Relaxed point defects in SrGeO3 (Pm-3m)

Each is one defect in a periodic cell, named by the atoms that it adds and removes. Nearby atoms may have rearranged, and its site needn't be the most stable one. Unless it was free, the lattice is the bulk crystal's, which may come from another functional.

Ru in place of one Ge atom (Ge15O48RuSr16, charge -2), loosely relaxed in r2SCAN:
80
Lattice="7.6058 7.6058 0 7.6058 0 -7.6058 0 7.6058 -7.6058" pbc="T T T"
Sr 11.402 11.387 -15.17
Ru 9.479 9.538 -13.304
Ge 13.312 13.323 -13.304
O 7.594 5.765 -13.236
O 13.216 15.205 -13.213
O 9.525 11.549 -13.103
Sr 7.592 3.83 -11.393
O 9.577 5.833 -11.387
Sr 3.821 7.609 -11.388
Sr 7.624 7.63 -11.439
Sr 11.372 7.654 -11.445
O 5.83 9.602 -11.392
Sr 7.647 11.393 -11.416
Sr 11.404 11.387 -11.423
O 13.236 13.224 -11.397
O 9.378 9.366 -11.265
O 7.604 5.694 -9.574
O 5.749 7.61 -9.596
O 11.424 9.498 -9.609
O 9.547 11.435 -9.617
Ge 5.711 5.714 -9.501
Ge 9.51 5.707 -9.5
Ge 5.713 9.515 -9.502
Ge 9.508 9.51 -9.472
Ge 13.309 9.511 -9.5
Ge 9.517 13.321 -9.504
O 7.588 1.919 -9.412
O 5.695 3.816 -9.415
O 3.817 5.748 -9.425
O 11.416 5.72 -9.422
O 1.882 7.605 -9.375
O 5.681 11.422 -9.41
O 9.494 7.596 -9.32
O 7.598 9.548 -9.347
Sr 3.83 3.825 -7.62
Sr 7.641 3.764 -7.575
O 9.441 5.567 -7.609
O 5.768 5.794 -7.606
O 13.395 5.8 -7.607
Sr 0.035 7.61 -7.593
Sr 7.588 7.589 -7.606
Sr 11.428 7.595 -7.617
Sr 3.784 7.658 -7.574
O 5.62 9.434 -7.613
O 13.149 9.439 -7.616
O 9.627 9.651 -7.591
Sr 7.6 11.428 -7.603
O 9.445 13.177 -7.614
O 7.474 1.78 -5.871
O 5.782 3.815 -5.778
O 3.825 5.601 -5.76
O 11.429 5.687 -5.78
O 2.029 7.495 -5.818
O 9.558 7.621 -5.845
O 7.616 9.472 -5.807
O 5.769 11.431 -5.781
Ge 5.679 1.9 -5.705
Ge 1.913 5.694 -5.698
Ge 5.714 5.705 -5.699
Ge 9.517 5.741 -5.692
Ge 5.728 9.509 -5.697
Ge 9.511 9.519 -5.698
O 3.8 1.977 -5.571
O 1.839 3.81 -5.568
O 7.604 5.758 -5.633
O 5.704 7.594 -5.618
O 3.925 9.509 -5.595
Sr 3.825 3.832 -3.786
O 5.644 5.628 -3.791
O 9.582 5.898 -3.782
Sr 7.585 7.595 -3.781
O 9.403 9.376 -3.804
O 5.834 9.594 -3.786
O 1.917 3.822 -2.081
O 3.827 1.883 -2.039
O 7.607 5.679 -1.974
O 5.723 7.603 -1.982
Ge 1.907 1.915 -1.925
Ge 5.707 5.711 -1.898
O 2.014 2.074 -0.131

Ru in place of one Ge atom (Ge15O48RuSr16, atomic moments summing to 1.9 μB), loosely relaxed in r2SCAN:
80
Lattice="7.6058 7.6058 0 7.6058 0 -7.6058 0 7.6058 -7.6058" pbc="T T T"
Ru 9.513 9.514 -13.303
Ge 13.317 13.316 -13.305
O 9.466 7.547 -13.186
O 7.57 9.496 -13.194
O 13.302 11.418 -13.237
O 11.422 13.347 -13.239
Sr 7.605 3.817 -11.4
O 5.773 5.775 -11.399
Sr 3.817 7.607 -11.399
Sr 7.602 7.596 -11.388
Sr 11.405 7.611 -11.393
O 13.2 9.446 -11.404
Sr 7.615 11.415 -11.39
Sr 11.421 11.431 -11.4
O 9.449 13.211 -11.4
O 9.621 9.635 -11.319
O 9.522 7.606 -9.596
O 7.606 9.503 -9.59
O 13.328 11.417 -9.569
O 11.419 13.31 -9.565
Ge 5.709 5.709 -9.497
Ge 9.513 5.71 -9.502
Ge 5.71 9.514 -9.502
Ge 9.517 9.517 -9.469
Ge 13.315 9.513 -9.502
Ge 9.513 13.315 -9.501
O 9.502 3.815 -9.408
O 7.607 5.719 -9.431
O 5.699 7.609 -9.428
O 13.304 7.61 -9.433
O 3.814 9.523 -9.412
O 11.424 9.52 -9.376
O 9.5 11.424 -9.375
O 7.607 13.323 -9.438
O 5.826 1.975 -7.599
Sr 3.818 3.818 -7.605
Sr 7.623 3.81 -7.609
O 5.645 5.641 -7.598
O 1.972 5.817 -7.603
O 9.58 5.82 -7.606
Sr 3.804 7.612 -7.613
Sr 7.602 7.603 -7.601
Sr 11.421 7.606 -7.604
O 9.409 9.407 -7.591
O 5.805 9.585 -7.602
Sr 7.606 11.42 -7.602
O 5.646 13.25 -7.604
Sr 7.606 15.201 -7.601
O 9.561 3.875 -5.816
O 7.609 5.694 -5.767
O 5.712 7.613 -5.772
O 13.328 7.609 -5.767
O 3.851 9.531 -5.808
O 11.412 9.501 -5.802
O 9.534 11.41 -5.806
O 7.605 13.285 -5.764
Ge 5.686 1.906 -5.7
Ge 1.906 5.684 -5.699
Ge 5.711 5.71 -5.698
Ge 9.514 5.738 -5.699
Ge 5.735 9.514 -5.698
Ge 9.514 9.515 -5.699
O 5.708 3.807 -5.627
O 3.812 5.727 -5.63
O 9.493 7.618 -5.591
O 7.615 9.526 -5.593
O 5.615 1.837 -3.795
O 2.011 2.013 -3.805
Sr 3.819 3.819 -3.795
O 1.841 5.602 -3.792
O 5.775 5.779 -3.799
Sr 7.599 7.601 -3.793
O 5.721 3.812 -1.969
O 3.813 5.701 -1.966
O 9.526 7.602 -2.021
O 7.602 9.507 -2.02
Ge 1.904 1.905 -1.925
Ge 5.711 5.712 -1.901
O 1.8 1.787 -0.075
Sr 3.817 3.824 -0.011

Ru in place of one Ge atom (Ge15O48RuSr16, charge +2, atomic moments summing to 1.9 μB), loosely relaxed in r2SCAN:
80
Lattice="7.6058 7.6058 0 7.6058 0 -7.6058 0 7.6058 -7.6058" pbc="T T T"
O 9.479 7.579 -13.308
O 7.585 9.48 -13.313
Ru 9.508 9.504 -13.311
O 9.535 11.427 -13.314
Ge 13.31 13.309 -13.311
Sr 7.601 3.806 -11.406
O 5.703 5.704 -11.408
Sr 3.807 7.602 -11.405
Sr 7.573 7.565 -11.391
O 5.713 9.502 -11.415
O 9.505 9.509 -11.404
Sr 11.44 11.443 -11.395
O 9.509 13.301 -11.414
O 7.613 1.895 -9.491
O 9.509 3.792 -9.49
Ge 5.704 5.703 -9.504
O 7.607 5.701 -9.507
Ge 9.506 5.703 -9.508
O 5.701 7.607 -9.505
O 9.506 7.613 -9.523
O 13.306 7.606 -9.506
O 3.794 9.508 -9.493
Ge 5.704 9.506 -9.508
O 7.614 9.502 -9.521
O 11.399 9.509 -9.525
Ge 13.31 9.506 -9.508
O 5.704 11.405 -9.509
O 9.51 11.399 -9.518
O 13.31 11.405 -9.509
O 7.607 13.307 -9.508
Ge 9.506 13.309 -9.507
O 11.406 13.309 -9.507
Ge 9.507 9.505 -9.446
O 5.71 1.899 -7.601
Sr 3.809 3.808 -7.605
Sr 7.573 3.839 -7.624
O 1.9 5.708 -7.602
O 5.703 5.701 -7.605
O 9.509 5.703 -7.602
Sr 3.832 7.568 -7.623
Sr 7.596 7.594 -7.61
Sr 11.413 7.6 -7.61
O 1.902 9.499 -7.613
O 5.697 9.507 -7.601
O 9.507 9.501 -7.591
Sr 7.602 11.412 -7.611
O 5.703 0.003 -5.707
Ge 5.642 1.901 -5.705
O 5.71 3.794 -5.705
Ge 1.903 5.64 -5.705
O 3.796 5.709 -5.705
Ge 5.704 5.702 -5.705
O 7.612 5.695 -5.705
O 11.405 5.71 -5.705
Ge 9.506 5.762 -5.705
O 5.701 7.611 -5.707
O 9.502 7.619 -5.702
O 3.825 9.528 -5.705
Ge 5.765 9.505 -5.705
O 7.622 9.505 -5.706
Ge 9.507 9.505 -5.704
O 11.392 9.502 -5.704
O 5.705 11.403 -5.703
O 9.509 11.389 -5.709
O 7.609 13.302 -5.706
Sr 3.81 3.807 -3.805
Sr 7.573 3.837 -3.786
O 1.9 5.702 -3.809
O 5.703 5.704 -3.805
Sr 3.833 7.567 -3.788
Sr 7.596 7.595 -3.8
O 5.697 9.504 -3.808
O 9.504 9.509 -3.817
Ge 1.901 1.899 -1.963
O 1.899 0.007 -1.894
O 3.8 5.703 -1.903
Ge 5.704 5.702 -1.906
Sr 3.835 3.837 -0.016
O 5.703 5.701 -0.002
Sr 7.575 7.565 -0.017

Ru in place of one Ge atom (Ge15O48RuSr16, charge +4), loosely relaxed in r2SCAN:
80
Lattice="7.6058 7.6058 0 7.6058 0 -7.6058 0 7.6058 -7.6058" pbc="T T T"
O 9.507 9.5 -15.195
O 7.618 5.718 -13.31
O 5.724 7.617 -13.311
O 9.497 7.617 -13.309
O 7.624 9.499 -13.31
Ru 9.509 9.502 -13.313
O 11.393 9.512 -13.31
O 9.516 11.385 -13.312
O 13.289 11.395 -13.309
O 11.396 13.292 -13.312
Ge 13.31 13.309 -13.311
Sr 7.604 3.806 -11.405
Sr 7.56 7.555 -11.363
O 9.504 9.508 -11.429
Sr 11.452 11.456 -11.363
O 13.309 13.309 -11.413
Sr 11.411 15.204 -11.406
O 7.619 1.897 -9.484
O 9.507 3.786 -9.482
Ge 5.705 5.702 -9.506
O 7.608 5.702 -9.51
Ge 9.506 5.702 -9.508
O 11.405 5.702 -9.507
O 1.9 7.618 -9.488
O 5.703 7.607 -9.509
O 9.507 7.619 -9.531
O 13.307 7.608 -9.507
O 3.789 9.506 -9.488
Ge 5.703 9.506 -9.507
O 7.619 9.504 -9.528
O 11.394 9.507 -9.531
Ge 13.31 9.506 -9.507
O 5.703 11.404 -9.508
O 9.508 11.392 -9.529
O 13.31 11.403 -9.509
O 7.608 13.308 -9.507
Ge 9.506 13.308 -9.508
O 11.405 13.309 -9.507
Ge 9.507 9.506 -9.422
Sr 7.56 3.853 -7.659
Sr 3.848 7.56 -7.655
O 5.717 1.903 -7.594
O 1.905 5.716 -7.595
O 5.701 5.701 -7.601
O 9.506 5.694 -7.595
Sr 7.6 7.596 -7.615
Sr 11.417 7.6 -7.61
O 5.694 9.504 -7.594
O 9.506 9.501 -7.586
Sr 7.602 11.417 -7.611
Sr 11.408 11.406 -7.613
O 5.702 13.306 -7.603
Ge 5.612 1.898 -5.704
O 5.724 3.787 -5.704
Ge 1.899 5.61 -5.706
O 3.789 5.724 -5.707
Ge 5.704 5.703 -5.705
O 7.62 5.678 -5.703
Ge 9.509 5.791 -5.704
O 5.686 7.618 -5.705
O 9.5 7.627 -5.704
Ge 5.794 9.508 -5.704
O 7.629 9.505 -5.706
Ge 9.507 9.505 -5.705
O 11.384 9.504 -5.704
O 9.512 11.381 -5.708
O 5.718 1.902 -3.815
Sr 3.799 3.802 -3.798
Sr 7.561 3.85 -3.751
O 1.903 5.711 -3.815
O 5.702 5.702 -3.809
O 9.505 5.689 -3.815
Sr 3.848 7.555 -3.755
Sr 7.603 7.601 -3.794
O 5.692 9.503 -3.814
O 9.504 9.506 -3.825
Ge 1.901 1.899 -1.99
Ge 5.704 5.703 -1.903
Sr 3.846 3.845 -0.047
Sr 7.559 7.553 -0.046

Ru in place of one Ge atom (Ge15O48RuSr16, charge -4), loosely relaxed in r2SCAN:
80
Lattice="7.6058 7.6058 0 7.6058 0 -7.6058 0 7.6058 -7.6058" pbc="T T T"
Sr 7.652 7.637 -15.182
Sr 11.376 11.359 -15.18
Ru 9.514 9.502 -13.316
O 13.341 11.419 -13.255
Ge 13.316 13.304 -13.316
O 7.596 5.682 -13.231
O 9.523 7.474 -13.128
O 11.541 9.505 -13.097
Sr 7.656 7.642 -11.453
Sr 7.6 3.813 -11.4
Sr 11.388 7.622 -11.441
O 5.85 9.445 -11.406
Sr 11.371 11.365 -11.448
O 9.59 13.187 -11.406
O 13.228 13.364 -11.415
Sr 11.42 15.195 -11.418
O 9.326 9.662 -11.286
O 11.426 9.493 -9.655
O 7.606 5.71 -9.602
O 9.521 7.589 -9.634
O 13.302 11.408 -9.58
Ge 5.708 5.701 -9.518
Ge 9.512 5.698 -9.514
O 5.701 7.6 -9.45
Ge 5.71 9.503 -9.512
Ge 9.507 9.507 -9.498
Ge 13.316 9.503 -9.513
Ge 9.512 13.304 -9.513
O 7.601 1.904 -9.371
O 9.506 3.808 -9.391
O 3.808 5.714 -9.427
O 11.419 5.688 -9.425
O 13.329 7.597 -9.45
O 9.525 11.417 -9.35
O 7.597 9.494 -9.326
O 2.095 9.342 -7.741
Sr 3.81 3.811 -7.614
Sr 7.633 3.777 -7.586
O 5.793 5.634 -7.621
O 1.829 5.816 -7.62
O 9.432 5.87 -7.627
Sr 3.8 7.606 -7.566
Sr 7.593 7.6 -7.612
Sr 11.429 7.585 -7.625
O 9.645 9.389 -7.619
O 5.569 9.559 -7.619
O 13.121 9.562 -7.627
Sr 7.598 11.418 -7.611
O 5.795 13.247 -7.611
O 7.485 1.894 -5.927
O 9.503 3.925 -5.899
O 3.816 5.668 -5.793
O 11.43 5.716 -5.794
O 5.727 7.593 -5.774
O 13.29 7.584 -5.766
O 7.607 9.498 -5.846
O 9.51 11.407 -5.828
Ge 5.693 1.893 -5.722
Ge 1.905 5.682 -5.7
Ge 5.71 5.698 -5.71
Ge 9.515 5.717 -5.72
Ge 5.726 9.505 -5.699
Ge 9.512 9.502 -5.71
O 3.812 1.902 -5.576
O 5.693 3.803 -5.645
O 7.606 5.728 -5.629
O 9.514 7.597 -5.596
Sr 7.622 3.793 -3.854
Sr 3.827 3.797 -3.808
O 1.99 5.525 -3.794
O 5.624 5.766 -3.8
Sr 7.615 7.584 -3.808
O 5.907 9.441 -3.794
O 9.381 9.615 -3.802
O 3.823 1.903 -2.095
O 9.501 7.585 -2.069
O 5.718 3.8 -1.973
O 7.61 5.685 -1.994
Ge 1.915 1.89 -1.924
Ge 5.711 5.698 -1.902

Ru in place of one Ge atom (Ge15O48RuSr16, charge -1, atomic moments summing to 1 μB), loosely relaxed in r2SCAN:
80
Lattice="7.6058 7.6058 0 7.6058 0 -7.6058 0 7.6058 -7.6058" pbc="T T T"
Sr 7.626 7.619 -15.189
Sr 11.41 11.408 -15.188
Ru 9.513 9.512 -13.305
Ge 13.315 13.319 -13.304
O 7.598 5.755 -13.234
O 5.638 7.605 -13.219
O 11.513 9.584 -13.18
Sr 7.597 3.825 -11.391
O 9.581 5.828 -11.391
Sr 3.818 7.61 -11.397
Sr 7.616 7.614 -11.42
Sr 11.401 7.621 -11.411
O 5.811 9.597 -11.393
Sr 7.631 11.398 -11.418
Sr 11.399 11.403 -11.422
O 13.24 13.231 -11.398
O 9.403 9.346 -11.298
O 7.605 5.694 -9.572
O 5.742 7.609 -9.591
O 11.427 9.493 -9.604
O 9.546 11.424 -9.63
Ge 5.707 5.713 -9.502
Ge 9.512 5.709 -9.502
Ge 5.712 9.513 -9.501
Ge 9.514 9.509 -9.48
Ge 13.315 9.512 -9.5
Ge 9.514 13.316 -9.502
O 7.596 1.925 -9.404
O 5.691 3.816 -9.421
O 3.813 5.747 -9.429
O 11.421 5.726 -9.43
O 1.88 7.605 -9.372
O 7.604 9.542 -9.374
O 5.682 11.418 -9.411
O 9.498 7.598 -9.339
Sr 3.828 3.82 -7.614
Sr 7.623 3.8 -7.596
O 9.447 5.588 -7.613
O 5.768 5.794 -7.605
O 13.39 5.796 -7.605
Sr 3.794 7.636 -7.581
Sr 7.596 7.594 -7.609
Sr 11.43 7.6 -7.607
O 5.62 9.431 -7.608
O 13.182 9.441 -7.612
O 9.621 9.644 -7.595
Sr 7.602 11.421 -7.607
O 9.448 13.165 -7.611
O 7.512 1.838 -5.829
O 5.773 3.817 -5.782
O 3.823 5.621 -5.757
O 11.426 5.673 -5.771
O 1.98 7.503 -5.834
O 9.569 7.617 -5.834
O 7.617 9.458 -5.805
O 5.776 11.424 -5.78
Ge 5.69 1.91 -5.702
Ge 1.91 5.686 -5.7
Ge 5.71 5.709 -5.699
Ge 9.509 5.735 -5.698
Ge 5.73 9.512 -5.695
Ge 9.514 9.514 -5.698
O 3.803 1.97 -5.585
O 1.843 3.806 -5.568
O 9.446 3.916 -5.558
O 7.598 5.791 -5.638
O 5.653 7.601 -5.614
Sr 3.822 3.823 -3.787
O 5.649 5.626 -3.792
O 9.579 5.869 -3.786
Sr 7.591 7.598 -3.782
O 9.41 9.381 -3.801
O 5.837 9.587 -3.787
O 1.921 3.819 -2.058
O 3.822 1.881 -2.017
O 7.608 5.679 -1.969
O 5.728 7.603 -1.976
Ge 1.907 1.911 -1.918
Ge 5.714 5.707 -1.895
O 2.013 2.075 -0.099

Ru in place of one Ge atom (Ge15O48RuSr16, charge +1, atomic moments summing to 2.8 μB), loosely relaxed in r2SCAN:
80
Lattice="7.6058 7.6058 0 7.6058 0 -7.6058 0 7.6058 -7.6058" pbc="T T T"
Ru 9.512 9.513 -13.305
Ge 13.316 13.316 -13.304
O 9.483 7.575 -13.184
O 7.575 9.522 -13.183
O 13.3 11.414 -13.235
O 11.414 13.335 -13.238
Sr 7.603 3.816 -11.395
O 5.77 5.774 -11.402
Sr 3.814 7.604 -11.396
Sr 7.586 7.589 -11.384
O 13.213 9.443 -11.407
O 9.626 9.63 -11.37
Sr 11.441 11.442 -11.387
O 9.447 13.213 -11.406
O 9.527 7.616 -9.61
O 7.615 9.506 -9.606
O 13.331 11.415 -9.572
O 11.415 13.309 -9.567
Ge 5.709 5.71 -9.502
Ge 9.514 5.711 -9.501
Ge 5.71 9.514 -9.502
Ge 9.513 9.513 -9.46
Ge 13.316 9.514 -9.501
Ge 9.513 13.316 -9.501
O 9.498 3.806 -9.394
O 7.611 5.724 -9.432
O 5.703 7.611 -9.43
O 13.302 7.612 -9.43
O 3.806 9.521 -9.397
O 11.415 9.526 -9.396
O 9.503 11.415 -9.395
O 7.611 13.324 -9.435
O 5.812 1.979 -7.595
Sr 3.82 3.819 -7.608
Sr 7.594 3.827 -7.62
O 5.643 5.639 -7.599
O 1.973 5.812 -7.595
O 9.58 5.815 -7.6
Sr 3.826 7.593 -7.622
Sr 7.602 7.602 -7.605
Sr 11.422 7.605 -7.609
O 9.41 9.409 -7.592
O 5.813 9.584 -7.601
Sr 7.606 11.422 -7.607
O 5.651 13.253 -7.601
O 9.544 3.845 -5.817
O 7.614 5.69 -5.771
O 5.726 7.613 -5.776
O 13.33 7.612 -5.77
O 3.845 9.506 -5.818
O 11.405 9.497 -5.806
O 9.535 11.405 -5.808
O 7.612 13.296 -5.765
Ge 5.668 1.907 -5.698
Ge 1.908 5.668 -5.698
Ge 5.71 5.71 -5.698
Ge 9.513 5.752 -5.698
Ge 5.752 9.513 -5.698
Ge 9.512 9.513 -5.699
O 5.693 3.807 -5.622
O 3.807 5.73 -5.624
O 9.492 7.62 -5.589
O 7.62 9.53 -5.59
O 5.606 1.836 -3.796
O 2.011 2.013 -3.807
Sr 3.821 3.822 -3.79
Sr 7.592 3.828 -3.775
O 1.84 5.604 -3.796
O 5.778 5.782 -3.797
Sr 3.827 7.593 -3.776
Sr 7.6 7.602 -3.791
O 5.718 3.81 -1.967
O 3.81 5.698 -1.964
O 9.523 7.612 -2.003
O 7.612 9.501 -2.001
Ge 1.909 1.909 -1.938
Ge 5.711 5.71 -1.896
O 1.796 1.793 -0.028
Sr 3.834 3.832 -0.015
Sr 7.589 7.588 -0.006

Ru in place of one Ge atom (Ge15O48RuSr16, charge +3, atomic moments summing to 1 μB), loosely relaxed in r2SCAN:
80
Lattice="7.6058 7.6058 0 7.6058 0 -7.6058 0 7.6058 -7.6058" pbc="T T T"
O 9.468 7.58 -13.298
Ru 9.503 9.505 -13.312
O 13.294 11.399 -13.306
Ge 13.303 13.305 -13.311
Sr 7.601 3.804 -11.404
Sr 7.583 7.578 -11.391
O 5.705 9.496 -11.416
O 9.502 9.513 -11.409
Sr 11.419 11.43 -11.392
O 9.502 13.291 -11.415
O 13.306 13.311 -11.41
Sr 11.404 15.2 -11.403
O 7.606 1.893 -9.494
O 9.5 3.791 -9.486
Ge 5.699 5.7 -9.51
O 7.601 5.702 -9.506
Ge 9.502 5.699 -9.508
O 5.697 7.603 -9.503
O 9.504 7.607 -9.532
O 13.301 7.604 -9.505
Ge 5.698 9.502 -9.508
O 7.606 9.5 -9.521
O 11.396 9.508 -9.523
Ge 13.304 9.503 -9.509
O 9.5 11.397 -9.51
O 13.308 11.402 -9.511
Ge 9.502 13.305 -9.508
O 11.404 13.304 -9.506
Ge 9.501 9.502 -9.448
O 5.708 1.902 -7.601
Sr 7.582 3.828 -7.629
O 1.897 5.716 -7.602
O 5.697 5.694 -7.605
O 9.504 5.708 -7.602
Sr 3.819 7.576 -7.631
Sr 7.602 7.598 -7.617
Sr 11.405 7.594 -7.613
O 1.895 9.49 -7.609
O 5.692 9.51 -7.6
O 9.502 9.491 -7.594
Sr 7.601 11.413 -7.614
Sr 11.398 11.406 -7.614
O 5.697 13.3 -7.607
Ge 5.641 1.895 -5.706
O 7.586 1.882 -5.704
O 5.697 3.792 -5.701
O 9.535 3.822 -5.718
Ge 1.895 5.642 -5.705
O 3.792 5.717 -5.705
Ge 5.698 5.699 -5.705
O 7.603 5.687 -5.706
O 11.4 5.71 -5.705
Ge 9.501 5.759 -5.705
O 5.7 7.607 -5.71
O 9.489 7.617 -5.694
O 13.315 7.604 -5.711
O 3.812 9.517 -5.707
Ge 5.76 9.503 -5.705
O 7.614 9.512 -5.706
Ge 9.504 9.505 -5.706
O 11.393 9.493 -5.706
O 9.514 11.392 -5.717
O 7.601 13.294 -5.705
Sr 3.792 3.801 -3.798
Sr 7.582 3.824 -3.784
O 1.893 5.694 -3.808
O 5.7 5.704 -3.806
Sr 3.819 7.572 -3.78
Sr 7.603 7.6 -3.793
O 5.689 9.499 -3.811
O 9.502 9.513 -3.818
Ge 1.895 1.897 -1.964
O 3.79 1.901 -1.89
O 5.701 3.796 -1.91
O 3.798 5.698 -1.906
Ge 5.699 5.701 -1.901
O 7.6 5.701 -1.905
O 9.503 7.607 -1.901
Sr 3.812 3.821 -0.019
Sr 7.584 7.575 -0.02
